Relaxed surfaces of La4Ir3 (I-43d)

Miller indices refer to the conventional cell with roughly a = 8.9 Å. A slab's termination, or an adsorbate's site, needn't be the most stable one. Unless it was free, the lattice is the bulk crystal's, which may come from another functional.

A (100) slab (18 Ir and 24 La atoms), relaxed in r2SCAN+rVV10 with the first 16 atoms held:
42
Lattice="8.9304 0 0 0 8.9304 0 0 0 29.0356" pbc="T T F"
Ir 2.233 5.582 12.285
Ir 6.698 7.814 12.285
La 4.987 4.987 12.807
La 3.943 8.408 12.807
Ir 4.465 2.233 13.402
La 7.22 1.711 13.996
La 1.711 2.755 13.996
Ir 1.116 0 14.518
Ir 7.814 4.465 14.518
La 1.711 6.176 15.04
La 7.22 7.22 15.04
Ir 4.465 6.698 15.634
La 3.943 0.522 16.228
La 4.987 3.943 16.228
Ir 6.698 1.116 16.75
Ir 2.233 3.349 16.75
La 1.102 8.759 7.984
La 7.89 3.929 8.343
Ir 0.166 6.367 9.113
Ir 8.304 1.296 9.264
La 6.469 7.58 9.405
La 2.997 6.138 9.714
Ir 3.379 0.033 9.978
Ir 5.751 4.709 9.978
La 2.412 2.595 10.462
La 5.868 1.954 10.64
Ir 8.877 2.399 11.583
La 0.518 8.485 11.679
La 8.359 5.168 11.767
La 8.359 3.762 17.269
La 0.518 0.445 17.357
Ir 8.877 6.532 17.452
La 5.868 6.977 18.396
La 2.412 6.335 18.573
Ir 5.751 4.221 19.057
Ir 3.379 8.897 19.058
La 2.997 2.792 19.322
La 6.469 1.351 19.631
Ir 8.304 7.634 19.771
Ir 0.166 2.564 19.923
La 7.89 5.002 20.693
La 1.102 0.171 21.051

A (211) slab (18 Ir and 24 La atoms), relaxed in r2SCAN+rVV10 with the first 18 atoms held:
42
Lattice="7.734 0 0 0 12.6295 0 0 0 26.0332" pbc="T T F"
La 3.566 0 10.922
La 7.433 6.315 10.922
La 4.855 8.734 11.466
La 0.988 10.21 11.466
La 2.193 3.157 11.892
La 6.06 3.157 11.892
Ir 0.644 0.789 12.348
Ir 4.511 5.525 12.348
La 2.277 7.053 13.289
Ir 7.089 8.683 13.259
Ir 3.222 10.261 13.259
La 6.144 11.891 13.289
Ir 4.511 1.579 13.715
Ir 0.644 4.736 13.715
La 2.277 0 14.567
La 6.144 6.315 14.567
La 7.433 2.419 15.112
La 3.566 3.896 15.112
La 2.626 1.818 7.937
La 6.493 4.497 7.937
La 7.652 8.999 8.282
La 3.786 9.946 8.282
Ir 5.633 7.157 8.934
Ir 1.766 11.787 8.934
La 7.164 0.718 9.527
Ir 4.473 2.642 9.547
Ir 0.606 3.673 9.547
La 3.297 5.597 9.527
Ir 2.045 8.095 9.929
Ir 5.912 10.85 9.929
La 0.949 9.384 15.809
La 4.816 9.56 15.809
Ir 3.098 6.973 16.044
Ir 6.965 11.971 16.044
Ir 2.037 2.344 16.84
Ir 5.904 3.971 16.84
La 4.695 0.957 17.029
La 0.828 5.358 17.029
Ir 6.801 7.585 17.003
Ir 2.934 11.359 17.003
La 0.87 0.184 18.03
La 4.737 6.131 18.03

A (110) slab (12 Ir and 16 La atoms), relaxed in r2SCAN+rVV10 with the first 11 atoms held:
28
Lattice="7.734 0 0 -2.578 7.2917 0 0 0 27.4802" pbc="T T F"
Ir 3.222 0.456 11.767
La -0.301 5.043 11.818
La 4.855 2.675 12.556
La 3.566 6.321 12.556
La 0.988 1.397 13.294
Ir 1.933 4.102 13.345
Ir -1.933 5.469 14.135
Ir 5.8 1.367 14.924
La 0.988 6.865 14.975
La -0.385 3.646 15.713
La 3.482 3.646 15.713
Ir 3.514 1.808 8.144
La 5.859 3.274 8.678
Ir 0.255 5.12 9.084
La 1.203 0.085 9.278
La 2.277 7.121 9.347
La 2.34 3.332 10.066
Ir 4.628 5.177 10.289
Ir 7.075 1.66 10.834
La 4.929 6.848 16.333
Ir 2.089 1.359 16.891
Ir 1.928 5.436 17.508
La 5.03 1.469 18.019
Ir 5.894 4.201 18.048
La -0.261 6.478 18.908
Ir 7.499 0.382 19.047
La 0.814 2.899 18.952
La 3.823 5.207 19.58

A (321) slab (30 Ir and 40 La atoms), relaxed in r2SCAN+rVV10 with the first 28 atoms held:
70
Lattice="7.734 0 0 -2.578 19.2919 0 0 0 28.4108" pbc="T T F"
La 4.855 10.863 12.237
Ir 3.222 15.675 12.295
La 4.855 18.03 12.314
Ir 4.511 0.344 12.594
Ir 5.8 5.167 12.594
La -0.385 7.579 12.594
La 3.482 7.579 12.594
Ir 0.644 1.895 12.892
La 3.566 3.49 13.229
La 2.277 13.136 13.229
La 0.988 17.064 13.431
Ir 1.933 9.818 13.489
La -1.59 14.585 13.508
Ir 1.933 5.684 14.085
La -0.301 3.973 14.624
Ir 5.8 8.785 14.682
La -0.301 11.14 14.701
La 2.193 0.689 14.98
La 6.06 0.689 14.98
Ir 4.511 12.746 14.98
Ir -1.933 17.569 14.98
Ir 0.644 14.297 15.279
La 4.855 6.246 15.616
La 3.566 15.892 15.616
La 3.566 10.174 15.817
Ir 4.511 2.928 15.875
La 0.988 7.695 15.895
Ir 1.933 18.086 16.472
La 5.337 2.014 7.717
La 1.373 2.731 7.938
Ir 3.169 0.437 8.341
La -1.415 17.733 8.361
La 0.068 7.117 8.484
La 3.966 9.727 8.913
Ir 6.992 4.267 8.95
Ir 7.314 0.586 9.206
Ir 3.436 3.135 9.821
La 4.62 5.702 9.794
La 2.352 18.152 9.824
Ir 1.994 7.557 10.153
La 1.03 14.493 10.212
La 4.904 14.216 10.263
Ir 5.743 8.543 10.396
Ir 3.037 12.078 10.4
La 0.758 10.378 10.779
Ir -0.701 16.582 10.805
La 2.202 0.783 10.99
La 1.124 4.693 11.025
La 6.136 2.303 11.201
Ir -0.624 12.724 11.657
Ir 0.793 2.101 16.928
La -0.375 16.304 16.873
La 2.188 4.589 17.228
Ir -0.472 5.706 17.187
Ir 0.579 10.477 17.372
Ir 3.402 7.526 17.568
La -1.57 12.851 17.621
La 2.293 13.102 17.702
La 4.936 18.791 18.014
La 6.038 8.756 18.056
La 6.28 3.157 18.189
Ir 4.446 15.327 18.241
La 3.388 0.844 18.316
Ir 4.228 10.891 18.472
Ir 0.331 14.596 19.072
La 2.172 9.32 19.249
Ir -0.433 17.776 19.346
La 2.206 16.83 19.365
Ir 5.646 0.619 19.595
La -1.72 15.641 20.427

A (321) slab (30 Ir and 40 La atoms), relaxed in r2SCAN+rVV10 with the first 25 atoms held:
70
Lattice="7.734 0 0 -2.578 19.2919 0 0 0 27.5158" pbc="T T F"
Ir 7.089 0.172 11.997
La 2.277 17.753 12.536
Ir 3.222 3.273 12.594
La 4.855 5.628 12.613
Ir 1.933 7.234 12.892
Ir 3.222 12.057 12.892
La 0.904 14.469 12.892
La 4.771 14.469 12.892
Ir 5.8 8.785 13.19
La 2.277 0.734 13.527
La 0.988 10.38 13.527
La 0.988 4.662 13.729
La 6.144 2.183 13.806
Ir -0.644 16.708 13.787
Ir -0.644 12.574 14.384
La 4.855 10.863 14.922
Ir 3.222 15.675 14.98
La 4.855 18.03 15
Ir 4.511 0.344 15.279
Ir 5.8 5.167 15.279
La -0.385 7.579 15.279
La 3.482 7.579 15.279
Ir 0.644 1.895 15.577
La 3.566 3.49 15.914
La 2.277 13.136 15.914
La 2.12 0.568 7.837
La 2.557 8.8 8.084
La 6.361 9.403 8.19
Ir 7.141 1.79 8.415
Ir -1.437 17.217 8.402
Ir 0.383 7.165 8.516
Ir 3.141 3.121 8.561
La 6.198 4.925 8.555
La 5.101 14.495 8.772
La 1.028 16.002 8.953
La 3.809 18.583 8.969
Ir 4.328 10.939 9.151
Ir 4.699 7.261 9.472
La 2.397 5.469 9.857
Ir 0.78 9.993 10.141
Ir 0.856 18.713 10.119
La 2.154 12.473 10.21
La 4.764 2.096 10.458
La 0.94 2.227 10.597
Ir -0.622 14.237 10.571
Ir 3.27 15.636 10.602
La -0.331 7.588 11.208
La -1.524 11.533 11.215
La -1.516 17.288 11.194
Ir 7.081 4.482 11.257
La 3.569 9.06 11.459
La 0.979 17.057 16.016
La -1.564 14.674 16.125
Ir 1.746 9.839 16.492
Ir 1.946 5.887 16.904
La -0.237 3.995 17.244
Ir 5.909 8.692 17.487
La -0.457 11.477 17.546
Ir 4.69 12.701 17.517
La 2.287 0.634 17.705
La 6.025 0.6 17.725
Ir -2.058 17.546 17.68
Ir 0.816 14.509 17.826
La 4.581 6.03 18.249
Ir 4.926 3.218 18.258
La 3.434 15.776 18.288
La 3.76 10.337 18.398
La 0.775 7.891 18.451
Ir 1.571 17.961 18.658
La -0.431 16.283 19.474

A (211) slab (36 Ir and 48 La atoms), relaxed in r2SCAN+rVV10 with the first 32 atoms held:
84
Lattice="7.734 0 0 0 25.259 0 0 0 26.5775" pbc="T T F"
La 4.855 8.734 11.466
La 0.988 10.21 11.466
La 4.855 21.363 11.466
La 0.988 22.84 11.466
La 2.193 3.157 11.892
La 6.06 3.157 11.892
La 2.193 15.787 11.892
La 6.06 15.787 11.892
Ir 0.644 0.789 12.348
Ir 4.511 5.525 12.348
Ir 0.644 13.419 12.348
Ir 4.511 18.155 12.348
La 2.277 7.053 13.289
Ir 7.089 8.683 13.259
Ir 3.222 10.261 13.259
La 6.144 11.891 13.289
La 2.277 19.682 13.289
Ir 7.089 21.312 13.259
Ir 3.222 22.891 13.259
La 6.144 24.521 13.289
Ir 4.511 1.579 13.715
Ir 0.644 4.736 13.715
Ir 4.511 14.208 13.715
Ir 0.644 17.366 13.715
La 2.277 0 14.567
La 6.144 6.315 14.567
La 2.277 12.63 14.567
La 6.144 18.944 14.567
La 7.433 2.419 15.112
La 3.566 3.896 15.112
La 7.433 15.049 15.112
La 3.566 16.525 15.112
La 2.662 1.801 7.927
La 6.502 4.467 7.944
La 3.751 22.576 8.233
La 7.583 8.992 8.267
La 3.732 9.713 8.29
La 7.643 21.859 8.263
Ir 5.609 7.133 8.947
Ir 1.555 11.243 8.944
Ir 5.434 20.345 8.94
Ir 1.761 24.42 8.927
La 7.189 0.761 9.539
Ir 0.657 3.681 9.522
La 3.29 5.55 9.497
La 7.381 13.445 9.524
La 3.559 18.135 9.549
Ir 4.488 2.637 9.556
Ir 4.485 15.08 9.829
Ir 5.945 10.88 9.897
Ir 0.554 16.493 9.886
Ir 2.084 20.708 9.853
Ir 2.052 8.01 10.001
Ir 5.937 23.541 9.957
La 3.633 12.681 10.629
La 7.495 18.934 10.653
La 7.502 6.327 10.903
La 3.637 25.198 10.912
La 4.554 9.346 15.494
La 0.708 9.59 15.498
La 0.925 22.014 15.793
La 4.81 22.202 15.8
Ir 3.133 19.619 16.015
Ir 6.971 24.606 16.045
Ir 2.862 7.051 16.31
Ir 6.775 11.897 16.274
Ir 2.076 2.287 16.802
Ir 5.906 4.036 16.835
Ir 2.047 14.916 16.833
Ir 5.943 16.645 16.807
La 4.708 0.906 17.032
La 0.853 18.045 16.972
Ir 6.78 20.216 17.012
Ir 2.909 23.99 17.008
La 0.791 5.193 17.143
La 4.663 13.729 17.092
Ir 7.147 7.916 17.44
Ir 3.266 11.02 17.425
La 4.726 18.761 18.047
La 0.854 0.168 18.059
La 4.929 6.185 18.083
La 1.071 12.76 18.076
La 2.057 8.725 18.523
La 5.935 10.211 18.497

A (332) slab (36 Ir and 48 La atoms), relaxed in r2SCAN+rVV10 with the first 32 atoms held:
84
Lattice="12.6295 0 0 0 14.8094 0 0 0 28.1767" pbc="T T F"
La 9.472 1.46 12.357
La 3.157 8.865 12.357
La 2.419 0.201 12.58
La 10.21 7.606 12.58
La 6.315 6.216 12.741
La 6.315 13.62 12.741
Ir 11.051 4.376 12.802
Ir 1.579 11.78 12.802
Ir 2.368 3.029 13.04
Ir 10.261 10.434 13.04
Ir 11.84 0.337 13.516
La 5.577 2.22 13.532
Ir 0.789 7.741 13.516
La 7.053 9.625 13.532
La 3.157 5.499 14.261
La 9.472 12.904 14.261
La 8.734 4.24 14.484
La 3.896 11.645 14.484
La 0 2.85 14.645
La 0 10.255 14.645
Ir 7.893 1.01 14.706
Ir 4.736 8.414 14.706
Ir 8.683 7.068 14.944
Ir 3.947 14.473 14.944
Ir 5.525 4.376 15.42
La 11.891 6.259 15.436
Ir 7.104 11.78 15.42
La 0.738 13.664 15.436
La 3.157 2.133 16.165
La 9.472 9.538 16.165
La 10.21 0.874 16.388
La 2.419 8.279 16.388
La 11.887 3.927 8.031
La 0.743 11.331 8.031
La 2.581 0.989 8.625
La 10.048 8.394 8.625
La 1.915 6.975 8.705
La 10.715 14.38 8.705
Ir 1.582 3.742 9.33
Ir 11.048 11.147 9.33
Ir 10.114 2.247 9.477
Ir 2.516 9.651 9.477
Ir 11.789 6.668 9.633
Ir 0.84 14.072 9.633
La 7.085 1.116 9.706
La 5.545 8.521 9.706
La 9.24 4.896 10.447
La 3.389 12.301 10.447
La 4.183 3.748 10.626
La 8.447 11.152 10.626
Ir 4.64 0.626 10.812
Ir 7.989 8.03 10.812
La 12.581 2.024 10.94
La 0.048 9.429 10.94
Ir 3.801 6.516 10.971
Ir 8.828 13.921 10.971
Ir 7.124 3.542 11.613
Ir 5.506 10.947 11.613
La 0.748 5.478 11.72
La 11.882 12.883 11.72
La 6.351 6.986 16.474
La 6.279 14.391 16.474
Ir 1.71 4.965 16.641
Ir 10.92 12.369 16.641
Ir 10.394 3.902 16.791
Ir 2.236 11.307 16.791
Ir 0.614 1.101 17.091
Ir 12.015 8.506 17.091
La 7.34 3.015 17.539
La 5.289 10.42 17.539
La 9.488 6.381 18.151
La 3.141 13.786 18.151
La 0.065 3.453 18.279
La 4.064 4.884 18.329
La 12.564 10.858 18.279
La 8.566 12.289 18.329
Ir 4.785 1.909 18.374
Ir 7.845 9.314 18.374
Ir 8.275 0.298 18.462
Ir 4.354 7.703 18.462
Ir 7.032 5.515 18.894
Ir 5.598 12.92 18.894
La 6.179 0.483 20.131
La 6.451 7.888 20.131
